Relaxed structures: Pm-3m CsCl(110) on Fd-3m Si(111)

6 cells of CsCl(110) on 11 of Si(111), with [1-12] along [2-31]; the film is strained by +2.7% and −3.7% in the plane and +0.3% along its normal. The learned potential PET-MAD placed the film on the substrate, for up to three pairs of terminations. DFT then relaxed up to 6 Å on each side of the interface, with the rest of the substrate held and the rest of the film rigid, and the same atoms of each slab alone.

The interface (42 Cl, 42 Cs, 11 H and 176 Si atoms), relaxed in r2SCAN+rVV10:
271
Lattice="-1.9202 9.9774 0 -13.441 -3.3258 0 0 0 60.48" pbc="T T F"
H -13.43 -3.32 7.539
H -11.509 0.006 7.539
H -7.669 0.006 7.539
H -3.829 0.006 7.539
H -13.43 3.332 7.539
H -9.589 3.332 7.539
H -5.749 3.332 7.539
H -1.909 3.332 7.539
H -11.509 6.657 7.539
H -7.669 6.657 7.539
H -3.829 6.657 7.539
Si -13.432 -3.322 9.033
Si -11.512 0.004 9.033
Si -7.672 0.004 9.033
Si -3.832 0.004 9.033
Si -13.432 3.33 9.033
Si -9.592 3.33 9.033
Si -5.752 3.33 9.033
Si -1.911 3.33 9.033
Si -11.512 6.656 9.033
Si -7.672 6.656 9.033
Si -3.832 6.656 9.033
Si -11.513 -2.215 9.789
Si -13.433 1.111 9.789
Si -9.593 1.111 9.789
Si -5.753 1.111 9.789
Si -1.913 1.111 9.789
Si -11.513 4.437 9.789
Si -7.673 4.437 9.789
Si -3.833 4.437 9.789
Si -9.593 7.763 9.789
Si -5.753 7.763 9.789
Si -1.913 7.763 9.789
Si -11.512 -2.214 12.138
Si -13.432 1.112 12.138
Si -9.591 1.112 12.138
Si -5.751 1.112 12.138
Si -1.911 1.112 12.138
Si -11.512 4.438 12.138
Si -7.671 4.438 12.138
Si -3.831 4.438 12.138
Si -9.591 7.764 12.138
Si -5.751 7.764 12.138
Si -1.911 7.764 12.138
Si -13.431 -1.106 12.918
Si -9.591 -1.106 12.918
Si -5.751 -1.106 12.918
Si -11.511 2.22 12.918
Si -7.671 2.22 12.918
Si -3.831 2.22 12.918
Si -13.431 5.546 12.918
Si -9.591 5.546 12.918
Si -5.751 5.546 12.918
Si -1.911 5.546 12.918
Si -3.831 8.872 12.918
Si -13.441 -1.109 15.264
Si -9.601 -1.109 15.264
Si -5.76 -1.109 15.264
Si -11.521 2.217 15.264
Si -7.681 2.217 15.264
Si -3.84 2.217 15.264
Si -13.441 5.543 15.264
Si -9.601 5.543 15.264
Si -5.76 5.543 15.264
Si -1.92 5.543 15.264
Si -3.84 8.869 15.264
Si -11.521 0 16.048
Si -7.681 0 16.048
Si -3.84 0 16.048
Si 0 0 16.048
Si -13.441 3.326 16.048
Si -9.601 3.326 16.048
Si -5.76 3.326 16.048
Si -1.92 3.326 16.048
Si -11.521 6.652 16.048
Si -7.681 6.652 16.048
Si -3.84 6.652 16.048
Si -11.521 0 18.4
Si -7.681 0 18.4
Si -3.84 0 18.4
Si 0 0 18.4
Si -13.441 3.326 18.4
Si -9.601 3.326 18.4
Si -5.76 3.326 18.4
Si -1.92 3.326 18.4
Si -11.521 6.652 18.4
Si -7.681 6.652 18.4
Si -3.84 6.652 18.4
Si -11.521 -2.217 19.184
Si -13.441 1.109 19.184
Si -9.601 1.109 19.184
Si -5.76 1.109 19.184
Si -1.92 1.109 19.184
Si -11.521 4.434 19.184
Si -7.681 4.434 19.184
Si -3.84 4.434 19.184
Si -9.601 7.76 19.184
Si -5.76 7.76 19.184
Si -1.92 7.76 19.184
Si -11.521 -2.217 21.536
Si -13.441 1.109 21.536
Si -9.601 1.109 21.536
Si -5.76 1.109 21.536
Si -1.92 1.109 21.536
Si -11.521 4.434 21.536
Si -7.681 4.434 21.536
Si -3.84 4.434 21.536
Si -9.601 7.76 21.536
Si -5.76 7.76 21.536
Si -1.92 7.76 21.536
Si -13.441 -1.109 22.32
Si -9.601 -1.109 22.32
Si -5.76 -1.109 22.32
Si -11.521 2.217 22.32
Si -7.681 2.217 22.32
Si -3.84 2.217 22.32
Si -13.441 5.543 22.32
Si -9.601 5.543 22.32
Si -5.76 5.543 22.32
Si -1.92 5.543 22.32
Si -3.84 8.869 22.32
Si -13.441 -1.109 24.671
Si -9.601 -1.109 24.671
Si -5.76 -1.109 24.671
Si -11.521 2.217 24.671
Si -7.681 2.217 24.671
Si -3.84 2.217 24.671
Si -13.441 5.543 24.671
Si -9.601 5.543 24.671
Si -5.76 5.543 24.671
Si -1.92 5.543 24.671
Si -3.84 8.869 24.671
Si -11.521 0 25.455
Si -7.681 0 25.455
Si -3.84 0 25.455
Si 0 0 25.455
Si -13.441 3.326 25.455
Si -9.601 3.326 25.455
Si -5.76 3.326 25.455
Si -1.92 3.326 25.455
Si -11.521 6.652 25.455
Si -7.681 6.652 25.455
Si -3.84 6.652 25.455
Si -11.525 0.012 27.812
Si -7.679 0.01 27.804
Si -3.829 0.01 27.819
Si -0.012 0.017 27.82
Si -13.45 3.319 27.82
Si -9.607 3.32 27.814
Si -5.744 3.337 27.808
Si -1.927 3.333 27.804
Si -11.536 6.649 27.815
Si -7.668 6.651 27.816
Si -3.854 6.659 27.825
Si -9.598 7.755 28.549
Si -11.528 -2.208 28.593
Si -13.453 1.1 28.608
Si -9.591 1.11 28.599
Si -5.76 1.114 28.582
Si -1.922 1.13 28.623
Si -11.528 4.434 28.609
Si -7.684 4.421 28.581
Si -3.829 4.448 28.612
Si -5.778 7.784 28.633
Si -1.922 7.775 28.593
Si -9.704 7.795 30.924
Si -11.433 -2.18 30.966
Si -9.691 1.002 30.968
Si -13.365 1.128 30.971
Si -2.015 1.103 30.98
Si -5.647 1.173 30.991
Si -11.519 4.254 31.022
Si -3.918 4.402 30.957
Si -7.563 4.474 30.981
Si -5.678 7.7 31.038
Si -2.016 7.784 30.992
Si -5.74 -1.127 31.233
Si -7.718 2.178 31.233
Si -9.6 5.509 31.29
Si -13.431 5.508 31.365
Si -13.46 -1.144 31.621
Si -1.941 5.498 31.62
Si -3.866 8.911 31.889
Si -9.585 -1.127 31.977
Si -11.489 2.113 31.998
Si -3.821 2.285 31.965
Si -5.721 5.548 31.96
Cl -13.373 -1.141 33.814
Cl -1.956 5.474 33.811
Cs -8.561 7.048 34.865
Cs -3.062 0.929 35.149
Cs -1.875 8.754 35.052
Cs -5.645 4.058 35.209
Cs -9.575 0.074 35.303
Cs -12.218 3.114 35.305
Cl -6.292 0.539 35.422
Cl -8.968 3.582 35.427
Cl -12.044 6.469 35.446
Cl -5.154 7.593 35.554
Cl -1.303 0.206 38.13
Cs -4.794 -0.785 38.216
Cl -11.082 1.241 38.182
Cs -7.608 2.085 38.223
Cl -4.169 2.908 38.156
Cl -13.939 3.968 38.173
Cs -10.431 4.95 38.217
Cs -11.407 -2.385 38.307
Cl -8.124 -1.505 38.278
Cs -0.911 3.728 38.29
Cl -7.127 5.646 38.295
Cs -3.833 6.509 38.333
Cl -12.901 -0.974 41.13
Cs -9.541 -0.143 41.13
Cl -6.181 0.689 41.13
Cs -2.82 1.52 41.13
Cs -12.421 2.629 41.13
Cl -9.061 3.46 41.13
Cs -5.7 4.292 41.13
Cl -2.34 5.123 41.13
Cl -11.941 6.232 41.13
Cs -8.581 7.063 41.13
Cl -5.22 7.895 41.13
Cs -1.86 8.726 41.13
Cs -11.461 -2.36 44.032
Cl -8.101 -1.528 44.032
Cs -4.74 -0.697 44.032
Cl -1.38 0.134 44.032
Cl -10.981 1.243 44.032
Cs -7.621 2.075 44.032
Cl -4.26 2.906 44.032
Cs -0.9 3.737 44.032
Cl -13.861 4.014 44.032
Cs -10.501 4.846 44.032
Cl -7.141 5.677 44.032
Cs -3.78 6.509 44.032
Cl -12.901 -0.974 46.933
Cs -9.541 -0.143 46.933
Cl -6.181 0.689 46.933
Cs -2.82 1.52 46.933
Cs -12.421 2.629 46.933
Cl -9.061 3.46 46.933
Cs -5.7 4.292 46.933
Cl -2.34 5.123 46.933
Cl -11.941 6.232 46.933
Cs -8.581 7.063 46.933
Cl -5.22 7.895 46.933
Cs -1.86 8.726 46.933
Cs -11.452 -2.352 49.849
Cs -4.731 -0.689 49.849
Cs -7.611 2.082 49.849
Cs -0.891 3.745 49.849
Cs -10.492 4.854 49.849
Cs -3.771 6.517 49.849
Cl -8.097 -1.527 49.869
Cl -1.376 0.135 49.869
Cl -10.977 1.244 49.869
Cl -4.256 2.907 49.869
Cl -13.857 4.016 49.869
Cl -7.136 5.678 49.869
Cl -12.902 -0.979 52.721
Cs -9.537 -0.143 52.742
Cl -6.181 0.684 52.721
Cs -2.817 1.52 52.742
Cs -12.418 2.628 52.742
Cl -9.062 3.456 52.721
Cs -5.697 4.291 52.742
Cl -2.341 5.118 52.721
Cl -11.942 6.227 52.721
Cs -8.577 7.063 52.742
Cl -5.221 7.89 52.721
Cs -1.857 8.725 52.742

The strained slab of Pm-3m CsCl(110) alone (42 Cl and 42 Cs atoms), relaxed in r2SCAN+rVV10:
84
Lattice="-1.9202 9.9774 0 -13.441 -3.3258 0 0 0 30.72" pbc="T T F"
Cs -2.797 1.532 6.647
Cs -12.396 2.631 6.642
Cs -5.681 4.307 6.649
Cs -8.557 7.073 6.648
Cl -12.884 -0.984 6.671
Cs -9.518 -0.143 6.655
Cl -6.167 0.687 6.669
Cl -9.044 3.459 6.665
Cl -2.321 5.118 6.668
Cl -11.915 6.24 6.673
Cl -5.198 7.899 6.669
Cs -1.835 8.727 6.652
Cs -11.433 -2.359 9.546
Cl -8.073 -1.522 9.528
Cs -4.715 -0.693 9.543
Cl -1.355 0.133 9.522
Cl -10.963 1.246 9.522
Cs -7.6 2.08 9.541
Cl -4.241 2.913 9.526
Cs -0.876 3.732 9.539
Cl -13.834 4.017 9.517
Cs -10.476 4.848 9.536
Cl -7.116 5.682 9.521
Cs -3.751 6.514 9.539
Cl -12.882 -0.968 12.466
Cs -9.521 -0.136 12.466
Cl -6.161 0.695 12.466
Cs -2.801 1.527 12.466
Cs -12.402 2.635 12.466
Cl -9.041 3.467 12.466
Cs -5.681 4.298 12.466
Cl -2.321 5.13 12.466
Cl -11.921 6.238 12.466
Cs -8.561 7.07 12.466
Cl -5.201 7.901 12.466
Cs -1.841 8.732 12.466
Cs -11.441 -2.353 15.367
Cl -8.081 -1.522 15.367
Cs -4.721 -0.691 15.367
Cl -1.361 0.141 15.367
Cl -10.961 1.249 15.367
Cs -7.601 2.081 15.367
Cl -4.241 2.912 15.367
Cs -0.881 3.744 15.367
Cl -13.842 4.021 15.367
Cs -10.481 4.852 15.367
Cl -7.121 5.684 15.367
Cs -3.761 6.515 15.367
Cl -12.882 -0.968 18.269
Cs -9.521 -0.136 18.269
Cl -6.161 0.695 18.269
Cs -2.801 1.527 18.269
Cs -12.402 2.635 18.269
Cl -9.041 3.467 18.269
Cs -5.681 4.298 18.269
Cl -2.321 5.13 18.269
Cl -11.921 6.238 18.269
Cs -8.561 7.07 18.269
Cl -5.201 7.901 18.269
Cs -1.841 8.732 18.269
Cs -11.432 -2.345 21.184
Cl -8.077 -1.521 21.205
Cs -4.712 -0.683 21.184
Cl -1.357 0.142 21.205
Cl -10.957 1.25 21.205
Cs -7.592 2.089 21.184
Cl -4.237 2.913 21.205
Cs -0.871 3.752 21.184
Cl -13.838 4.022 21.205
Cs -10.472 4.86 21.184
Cl -7.117 5.685 21.205
Cs -3.752 6.523 21.184
Cl -12.883 -0.972 24.057
Cs -9.518 -0.137 24.078
Cl -6.162 0.69 24.057
Cs -2.798 1.526 24.078
Cs -12.398 2.635 24.078
Cl -9.042 3.462 24.057
Cs -5.678 4.297 24.078
Cl -2.322 5.125 24.057
Cl -11.923 6.233 24.057
Cs -8.558 7.069 24.078
Cl -5.202 7.896 24.057
Cs -1.837 8.732 24.078
